Relaxed crystal structures

Fe7Ge (Im-3m), relaxed in r2SCAN+rVV10:
{"group": "Im-3m", "cell": {"a": 5.738}, "sites": [["Ge", "2a", 0, 0, 0], ["Fe", "6b", 0, 0.5, 0.5], ["Fe", "8c", 0.25, 0.25, 0.25]]}

Fe3Ge (I4/mmm), relaxed in r2SCAN+rVV10:
{"group": "I4/mmm", "cell": {"a": 3.794, "c": 6.68}, "sites": [["Ge", "2a", 0, 0, 0], ["Fe", "2b", 0, 0, 0.5], ["Fe", "4d", 0, 0.5, 0.25]]}

Fe8Ge (R-3), relaxed in r2SCAN+rVV10:
{"group": "R-3", "cell": {"a": 7.003, "c": 7.462}, "sites": [["Ge", "3a", 0, 0, 0], ["Fe", "6c", 0, 0, 0.3347], ["Fe", "18f", 0.3375, 0.0003, 0.1134]]}

Fe2Ge (Pbcm), relaxed in r2SCAN+rVV10:
{"group": "Pbcm", "cell": {"a": 4.272, "b": 7.117, "c": 4.947}, "sites": [["Fe", "4c", 0.2283, 0.25, 0], ["Fe", "4d", 0.311, 0.6045, 0.25], ["Ge", "4d", 0.2059, 0.9336, 0.25]]}

Fe7Ge (C2/m), relaxed in r2SCAN+rVV10:
{"group": "C2/m", "cell": {"a": 4.979, "b": 8.093, "c": 4.749, "beta": 100.01}, "sites": [["Ge", "2a", 0, 0, 0], ["Fe", "2b", 0, 0.5, 0], ["Fe", "4i", 0.2512, 0, 0.5064], ["Fe", "8j", 0.3709, 0.2464, 0.2531]]}

Fe7Ge (Fm-3m), relaxed in r2SCAN+rVV10:
{"group": "Fm-3m", "cell": {"a": 7.277}, "sites": [["Ge", "4a", 0, 0, 0], ["Fe", "4b", 0.5, 0.5, 0.5], ["Fe", "24d", 0, 0.25, 0.25]]}
